Relaxed structures: Pt2Al3 with Ga on 3 of 12 Al sites

The cell and atoms relaxed within their starting symmetry. The learned potential PET-MAD chose the sites of any additives.

The crystal (Al9Ga3Pt8), relaxed in r2SCAN:
20
Lattice="6.6884 0.0124 0.0002 -1.3801 6.5482 0.0015 -2.654 -3.2786 7.3073" pbc="T T T"
Al -0.001 0 0.001
Al 2.666 3.273 0.003
Al 2.75 0.488 1.221
Pt 0.672 2.164 1.234
Ga -1.27 3.747 1.234
Pt 3.305 5.474 1.223
Pt 0.68 -0.537 2.443
Al 5.262 1.165 2.433
Pt 3.313 2.734 2.425
Al 1.234 4.433 2.436
Al 5.353 -1.621 3.652
Al 1.326 1.642 3.654
Al 1.423 -1.154 4.868
Pt -0.649 0.539 4.858
Ga -2.594 2.118 4.866
Pt 1.973 3.814 4.863
Pt -0.648 -2.167 6.099
Ga 3.918 -0.47 6.087
Pt 1.965 1.108 6.089
Al -0.098 2.798 6.093
